Relaxed surfaces of Ta12SbC11 (P-3m1)

Miller indices refer to the conventional cell with roughly a = 3.2 Å, c = 32.8 Å. A slab's termination, or an adsorbate's site, needn't be the most stable one. Unless it was free, the lattice is the bulk crystal's, which may come from another functional.

A (0001) slab (22 C, 2 Sb and 24 Ta atoms), relaxed in r2SCAN:
48
Lattice="3.1589 0 0 0 5.4714 0 0 0 47.9026" pbc="T T F"
Sb 0 0.051 7.634
Ta 0 1.85 9.892
Ta 1.579 4.513 9.882
C 1.579 0.896 11.012
C 0 3.664 11.082
Ta 0 0.012 12.335
Ta 1.579 2.737 12.344
C 1.579 4.564 13.645
C 0 1.827 13.654
Ta 1.579 0.918 14.976
Ta 0 3.64 14.969
C 0 0.001 16.222
C 1.579 2.74 16.226
Ta 0 1.835 17.497
Ta 1.579 4.561 17.494
C 1.579 0.913 18.805
C 0 3.65 18.809
Ta 0 0.001 20.105
Ta 1.579 2.737 20.107
C 0 1.825 21.376
C 1.579 4.561 21.377
Ta 1.579 0.912 22.65
Ta 0 3.647 22.65
C 0 0 23.952
C 1.579 2.736 23.951
Ta 0 1.823 25.253
Ta 1.579 4.56 25.253
C 1.579 0.911 26.527
C 0 3.646 26.526
Ta 1.579 2.735 27.797
Ta 0 5.47 27.796
C 0 1.822 29.098
C 1.579 4.557 29.094
Ta 1.579 0.901 30.405
Ta 0 3.646 30.409
C 1.579 2.735 31.681
C 0 5.467 31.676
Ta 0 1.818 32.927
Ta 1.579 4.567 32.934
C 1.579 0.909 34.249
C 0 3.643 34.258
Ta 1.579 2.723 35.567
Ta 0 5.47 35.558
C 1.579 4.543 36.821
C 0 1.839 36.891
Ta 1.579 0.886 38.01
Ta 0 3.694 38.02
Sb 1.579 2.684 40.269

A (01-13) slab (44 C, 4 Sb and 48 Ta atoms), relaxed in r2SCAN with the first 36 atoms held:
96
Lattice="3.1589 0 0 -1.5794 34.0078 0 0 0 25.4053" pbc="T T F"
C 0 27.172 10.82
C 0 11.753 10.896
Ta 0 33.849 11.039
C 1.579 21.934 11.183
C 1.579 6.531 11.255
Ta 1.579 28.629 11.398
Ta 1.579 13.248 11.464
C 0 1.32 11.611
Ta 0 8.02 11.824
Ta 0 23.4 11.758
C 0 14.714 12.039
C 0 30.118 11.967
Ta 1.579 2.8 12.183
C 1.579 24.896 12.326
C 1.579 9.476 12.402
Ta 1.579 31.597 12.539
Ta 1.579 16.053 12.646
C 0 4.258 12.76
Sb 0 18.654 12.938
Ta 0 26.396 12.893
Ta 0 10.913 12.984
C 0 33.05 13.117
Ta 1.579 21.256 13.231
Ta 1.579 5.712 13.338
C 1.579 27.832 13.475
C 1.579 12.413 13.551
Ta 0 0.501 13.694
C 0 22.595 13.838
C 0 7.191 13.91
Ta 0 13.909 14.119
Ta 0 29.289 14.052
C 1.579 1.981 14.266
Ta 1.579 24.06 14.413
Ta 1.579 8.68 14.479
C 1.579 30.778 14.622
C 1.579 15.374 14.694
Sb 0 18.483 6.265
C 0 3.163 7.617
Ta 0 25.093 7.834
Ta 0 9.683 7.919
C 0 31.895 7.943
C 1.579 26.458 8.089
Ta 1.579 4.356 8.171
C 1.579 11.07 8.169
Ta 1.579 19.907 8.204
Ta 1.579 33.096 8.485
C 0 5.963 8.579
C 0 21.294 8.552
Ta 0 12.465 8.941
Ta 0 27.895 8.867
C 1.579 0.651 8.975
Ta 1.579 7.259 9.194
Ta 1.579 22.679 9.172
C 1.579 29.38 9.243
C 1.579 14.001 9.282
Ta 0 2.083 9.359
C 0 24.233 9.697
Ta 0 30.82 9.695
C 0 8.812 9.776
Ta 0 15.25 9.945
Sb 1.579 17.635 9.894
C 1.579 3.58 10.113
Ta 1.579 25.709 10.305
Ta 1.579 10.253 10.377
C 1.579 32.357 10.436
Ta 0 5.072 10.74
Ta 0 20.522 10.715
Ta 0 3.459 14.782
C 0 25.594 15.004
C 0 10.163 15.072
Ta 0 32.266 15.138
Ta 0 16.799 15.276
C 1.579 4.927 15.385
Ta 1.579 11.647 15.811
Ta 1.579 27.125 15.758
C 1.579 33.726 15.779
Ta 0 21.984 15.921
Ta 0 6.483 15.974
C 0 13.093 16.23
C 0 28.563 16.2
Ta 1.579 1.273 16.289
C 1.579 23.256 16.516
C 1.579 7.772 16.605
Ta 1.579 14.55 16.612
Ta 1.579 30.056 16.573
Sb 1.579 19.806 16.845
C 0 2.662 17.012
Ta 0 9.382 17.018
Ta 0 24.843 16.951
Ta 1.579 4.051 17.236
C 0 15.905 17.445
C 0 31.464 17.361
C 1.579 26.052 17.494
C 1.579 10.584 17.562
Ta 1.579 17.245 17.646
Ta 1.579 32.832 17.615

A (01-13) slab (44 C, 4 Sb and 48 Ta atoms), relaxed in r2SCAN with the first 37 atoms held:
96
Lattice="3.1589 0 0 -1.5794 34.0078 0 0 0 25.3865" pbc="T T F"
C 0 25.852 10.687
C 0 10.432 10.763
Ta 0 32.528 10.906
C 1.579 5.21 11.122
C 1.579 20.614 11.05
Ta 1.579 11.928 11.331
Ta 1.579 27.308 11.265
C 0 0 11.478
Ta 0 22.08 11.625
Ta 0 6.699 11.691
C 0 28.797 11.834
C 0 13.394 11.906
Ta 1.579 1.48 12.05
C 1.579 23.576 12.193
C 1.579 8.156 12.269
Ta 1.579 30.277 12.406
Ta 1.579 14.732 12.513
C 0 2.938 12.627
Sb 0 17.334 12.805
Ta 0 25.076 12.76
Ta 0 9.592 12.851
C 0 31.73 12.984
Ta 1.579 19.936 13.098
Ta 1.579 4.391 13.205
C 1.579 26.512 13.342
C 1.579 11.092 13.418
Ta 1.579 33.188 13.561
C 0 21.274 13.705
C 0 5.871 13.777
Ta 0 27.969 13.92
Ta 0 12.588 13.986
C 1.579 0.66 14.133
Ta 1.579 7.36 14.346
Ta 1.579 22.74 14.28
C 1.579 29.458 14.489
C 1.579 14.054 14.561
Ta 0 2.14 14.705
Sb 0 17.17 6.128
Ta 0 23.776 7.703
Ta 0 8.372 7.776
C 0 30.613 7.818
C 1.579 9.754 8.026
C 1.579 25.143 7.957
Ta 1.579 3.14 8.149
Ta 1.579 18.586 8.072
C 0 4.528 8.373
C 0 19.974 8.42
Ta 1.579 31.806 8.37
Ta 0 26.579 8.736
Ta 0 11.139 8.807
C 0 33.423 8.788
Ta 1.579 21.359 9.039
Ta 1.579 5.921 9.099
C 1.579 12.679 9.146
C 1.579 28.067 9.111
Ta 0 0.709 9.412
C 0 7.469 9.61
C 0 22.913 9.564
Ta 0 29.515 9.558
Ta 0 13.925 9.809
Sb 1.579 16.316 9.767
C 1.579 2.264 10.002
Ta 1.579 8.924 10.242
Ta 1.579 24.39 10.172
C 1.579 31.026 10.309
Ta 0 3.733 10.597
Ta 0 19.199 10.581
C 0 8.839 14.941
C 0 24.272 14.871
Ta 0 30.931 15.006
Ta 0 15.483 15.14
C 1.579 3.621 15.291
Ta 1.579 25.802 15.625
C 1.579 32.387 15.617
Ta 1.579 10.339 15.673
Ta 0 20.663 15.787
Ta 0 5.109 16.033
C 0 11.781 16.096
C 0 27.24 16.068
Ta 0 33.949 16.197
C 1.579 6.539 16.417
C 1.579 21.934 16.382
Ta 1.579 28.728 16.443
Ta 1.579 13.233 16.479
Sb 1.579 18.485 16.712
C 0 1.228 16.828
Ta 0 23.521 16.818
Ta 0 8.09 16.898
Ta 1.579 2.847 17.243
C 0 30.144 17.223
C 0 14.589 17.312
C 1.579 9.3 17.437
C 1.579 24.729 17.361
Ta 1.579 15.926 17.514
Ta 1.579 31.517 17.474
C 0 4.038 17.789

A (01-12) slab (44 C, 4 Sb and 48 Ta atoms), relaxed in r2SCAN with the first 38 atoms held:
96
Lattice="3.1589 0 0 0 33.4531 0 0 0 25.997" pbc="T T F"
C 0 0 10.949
Sb 1.579 16.727 10.949
C 1.579 5.222 11.007
C 0 10.456 11.064
Ta 0 19.297 11.447
Ta 1.579 24.447 11.517
Ta 1.579 1.43 11.636
Ta 0 29.66 11.578
Ta 0 6.661 11.693
Ta 1.579 11.902 11.749
C 1.579 20.583 12.158
C 0 25.833 12.212
C 0 2.837 12.327
C 1.579 31.063 12.269
C 1.579 8.068 12.384
C 0 13.318 12.438
Ta 0 21.999 12.848
Ta 1.579 27.239 12.903
Ta 1.579 4.24 13.019
Ta 0 32.471 12.96
Ta 0 9.453 13.079
Ta 1.579 14.604 13.149
C 1.579 23.444 13.532
C 1.579 0.447 13.648
Sb 0 17.174 13.648
C 0 28.678 13.589
C 0 5.67 13.706
C 1.579 10.903 13.763
Ta 1.579 19.744 14.146
Ta 0 24.895 14.216
Ta 0 1.877 14.335
Ta 1.579 30.108 14.276
Ta 1.579 7.109 14.392
Ta 0 12.349 14.447
C 0 21.03 14.857
C 1.579 26.28 14.911
C 1.579 3.285 15.026
C 0 31.51 14.968
Ta 0 21.147 7.674
Ta 1.579 26.407 7.757
Ta 0 31.648 7.803
Sb 0 16.494 7.988
C 1.579 22.522 8.056
C 0 27.768 8.102
C 1.579 32.989 8.166
C 0 4.945 8.467
C 1.579 10.253 8.539
Ta 1.579 18.825 8.65
Ta 0 23.862 8.864
Ta 1.579 29.095 8.936
Ta 0 0.882 9.064
Ta 1.579 6.098 9.104
Ta 0 11.383 9.176
C 0 20.076 9.488
C 1.579 25.361 9.514
C 1.579 2.337 9.555
C 0 30.607 9.561
C 0 7.626 9.699
C 1.579 13.016 9.725
Ta 0 3.737 10.126
Ta 1.579 9.023 10.195
Ta 1.579 21.524 10.179
Ta 0 26.787 10.256
Ta 1.579 32.012 10.319
Ta 0 14.189 10.422
C 0 22.993 10.825
C 1.579 28.23 10.897
C 0 8.503 15.07
C 1.579 13.795 15.154
Ta 1.579 22.5 15.648
Ta 0 4.721 15.652
Ta 1.579 9.929 15.726
Ta 0 27.739 15.777
Ta 1.579 33.002 15.838
Ta 0 15.134 15.933
C 0 23.882 16.21
C 1.579 29.129 16.275
C 0 0.949 16.411
C 1.579 6.128 16.402
C 0 11.335 16.418
Ta 0 20.196 16.811
Ta 1.579 25.38 16.812
Ta 1.579 2.402 16.909
Ta 0 30.644 16.875
Ta 0 7.629 17.03
Ta 1.579 12.765 17.059
Sb 1.579 17.648 17.127
C 1.579 21.282 17.391
C 0 26.552 17.444
C 1.579 31.801 17.507
C 0 3.745 17.813
C 1.579 8.957 17.873
C 0 14.018 17.983
Ta 1.579 5.086 18.164
Ta 0 10.305 18.22
Ta 1.579 15.278 18.464
